Relaxed crystal structures

SiP (F-43m), relaxed in r2SCAN:
{"group": "F-43m", "cell": {"a": 5.273}, "sites": [["Si", "4a", 0, 0, 0], ["P", "4c", 0.25, 0.25, 0.25]]}

LiNb3P4 (R3m), relaxed in r2SCAN:
{"group": "R3m", "cell": {"a": 3.386, "c": 39.74}, "sites": [["Li", "3a", 0, 0, 0.5], ["Nb", "3a", 0, 0, 0.6668], ["Nb", "3a", 0, 0, 0.751], ["Nb", "3a", 0, 0, 0.5823], ["P", "3a", 0, 0, 0.041], ["P", "3a", 0, 0, 0.9592], ["P", "3a", 0, 0, 0.1227], ["P", "3a", 0, 0, 0.8774]]}

Li2ReRuP2 (P-4m2), relaxed in r2SCAN:
{"group": "P-4m2", "cell": {"a": 4.03, "c": 5.638}, "sites": [["Ru", "1a", 0, 0, 0], ["Re", "1b", 0.5, 0.5, 0], ["Li", "1c", 0.5, 0.5, 0.5], ["Li", "1d", 0, 0, 0.5], ["P", "2g", 0, 0.5, 0.2135]]}

Li2ReRuP2 (P-4m2), relaxed in r2SCAN:
{"group": "P-4m2", "cell": {"a": 3.92, "c": 6.044}, "sites": [["Ru", "1a", 0, 0, 0], ["Re", "1b", 0.5, 0.5, 0], ["Li", "2g", 0, 0.5, 0.6466], ["P", "2g", 0, 0.5, 0.22]]}

CaP5 (P21/m), relaxed in r2SCAN:
{"group": "P2_1/m", "cell": {"a": 4.831, "b": 9.686, "c": 5.487, "beta": 104.72}, "sites": [["Ca", "2e", 0.9423, 0.25, 0.6257], ["P", "2e", 0.7164, 0.25, 0.0787], ["P", "4f", 0.3785, 0.0923, 0.0306], ["P", "4f", 0.3143, 0.0578, 0.4096]]}

CaP5 (P21/m), relaxed in PBEsol:
{"group": "P2_1/m", "cell": {"a": 4.572, "b": 9.641, "c": 5.436, "beta": 106.18}, "sites": [["Ca", "2e", 0.9236, 0.25, 0.6169], ["P", "2e", 0.7289, 0.25, 0.0742], ["P", "4f", 0.3662, 0.0919, 0.0233], ["P", "4f", 0.3026, 0.0608, 0.4081]]}

SrP5 (P21/m), relaxed in r2SCAN:
{"group": "P2_1/m", "cell": {"a": 5.134, "b": 9.71, "c": 5.654, "beta": 104.76}, "sites": [["Sr", "2e", 0.9405, 0.25, 0.6244], ["P", "2e", 0.7003, 0.25, 0.0725], ["P", "4f", 0.387, 0.0919, 0.0357], ["P", "4f", 0.3259, 0.0556, 0.4044]]}

AlSiP4 (P21/c), relaxed in r2SCAN:
{"group": "P2_1/c", "cell": {"a": 5.827, "b": 5.83, "c": 5.84, "beta": 90.6}, "sites": [["Al", "2a", 0, 0, 0], ["Si", "2d", 0.5, 0, 0.5], ["P", "4e", 0.3977, 0.3916, 0.3912], ["P", "4e", 0.8899, 0.102, 0.6025]]}

MgInP8 (P-1), relaxed in r2SCAN:
{"group": "P-1", "cell": {"a": 5.249, "b": 5.099, "c": 7.581, "alpha": 91.07, "beta": 99.44, "gamma": 89.48}, "sites": [["Mg", "1a", 0, 0, 0], ["In", "1g", 0, 0.5, 0.5], ["P", "2i", 0.2603, 0.294, 0.2483], ["P", "2i", 0.2505, 0.1968, 0.7563], ["P", "2i", 0.397, 0.6125, 0.0975], ["P", "2i", 0.3935, 0.8862, 0.5954]]}

CaP5 (P21/m), relaxed in r2SCAN:
{"group": "P2_1/m", "cell": {"a": 4.183, "b": 9.786, "c": 6.196, "beta": 88.06}, "sites": [["Ca", "2e", 0.1527, 0.25, 0.5918], ["P", "2e", 0.6483, 0.25, 0.9408], ["P", "4f", 0.4026, 0.0838, 0.1078], ["P", "4f", 0.6716, 0.0591, 0.4025]]}

CaP5 (P-1), relaxed in r2SCAN:
{"group": "P-1", "cell": {"a": 4.996, "b": 9.76, "c": 6.15, "alpha": 61.8, "beta": 105.06, "gamma": 91.32}, "sites": [["Ca", "2i", 0.9705, 0.2258, 0.5916], ["P", "2i", 0.6481, 0.0843, -0.0193], ["P", "2i", 0.3817, 0.2309, 0.0341], ["P", "2i", 0.3406, 0.5843, -0.0044], ["P", "2i", 0.3896, 0.1106, 0.4411], ["P", "2i", 0.2893, 0.507, 0.3755]]}

ScMgP8 (P-1), relaxed in r2SCAN:
{"group": "P-1", "cell": {"a": 5.232, "b": 4.986, "c": 7.585, "alpha": 89.87, "beta": 97.6, "gamma": 91.01}, "sites": [["Mg", "1a", 0, 0, 0], ["Sc", "1g", 0, 0.5, 0.5], ["P", "2i", 0.2521, 0.2903, 0.2525], ["P", "2i", 0.2525, 0.2065, 0.7523], ["P", "2i", 0.3956, 0.6127, 0.0963], ["P", "2i", 0.3939, 0.8856, 0.5984]]}

ScCdP8 (P-1), relaxed in PBEsol:
{"group": "P-1", "cell": {"a": 5.211, "b": 4.97, "c": 7.569, "alpha": 89.92, "beta": 97.12, "gamma": 91.45}, "sites": [["Cd", "1a", 0, 0, 0], ["Sc", "1g", 0, 0.5, 0.5], ["P", "2i", 0.2538, 0.2899, 0.2581], ["P", "2i", 0.2524, 0.2139, 0.7493], ["P", "2i", 0.396, 0.6123, 0.0977], ["P", "2i", 0.3905, 0.8837, 0.5974]]}

LiZrP8 (P-1), relaxed in PBEsol:
{"group": "P-1", "cell": {"a": 5.208, "b": 4.81, "c": 7.538, "alpha": 89.87, "beta": 97.74, "gamma": 91.03}, "sites": [["Li", "1a", 0, 0, 0], ["Zr", "1g", 0, 0.5, 0.5], ["P", "2i", 0.2492, 0.2917, 0.2527], ["P", "2i", 0.2501, 0.2038, 0.7582], ["P", "2i", 0.3911, 0.6239, 0.0908], ["P", "2i", 0.3932, 0.8797, 0.5985]]}

ScMgP8 (C2), relaxed in PBEsol:
{"group": "C2", "cell": {"a": 5.438, "b": 11.95, "c": 6.414, "beta": 113.9}, "sites": [["Sc", "2a", 0, 0.94, 0], ["Mg", "2b", 0, 0.0803, 0.5], ["P", "4c", 0.2166, 0.4126, 0.5598], ["P", "4c", 0.7873, 0.6018, 0.9596], ["P", "4c", 0.2777, 0.7743, 0.9302], ["P", "4c", 0.7198, 0.2491, 0.5675]]}

ScMgP8 (P-1), relaxed in PBEsol:
{"group": "P-1", "cell": {"a": 5.181, "b": 4.917, "c": 7.554, "alpha": 89.77, "beta": 97.26, "gamma": 90.93}, "sites": [["Mg", "1a", 0, 0, 0], ["Sc", "1g", 0, 0.5, 0.5], ["P", "2i", 0.2489, 0.2876, 0.2538], ["P", "2i", 0.2508, 0.2104, 0.753], ["P", "2i", 0.3924, 0.6153, 0.0954], ["P", "2i", 0.3914, 0.8828, 0.5977]]}

MgAlP8 (P-1), relaxed in r2SCAN:
{"group": "P-1", "cell": {"a": 5.036, "b": 4.987, "c": 7.359, "alpha": 90.54, "beta": 98.52, "gamma": 89.48}, "sites": [["Mg", "1a", 0, 0, 0], ["Al", "1g", 0, 0.5, 0.5], ["P", "2i", 0.2464, 0.3016, 0.258], ["P", "2i", 0.2276, 0.211, 0.7413], ["P", "2i", 0.3999, 0.6207, 0.1009], ["P", "2i", 0.38, 0.8784, 0.5891]]}
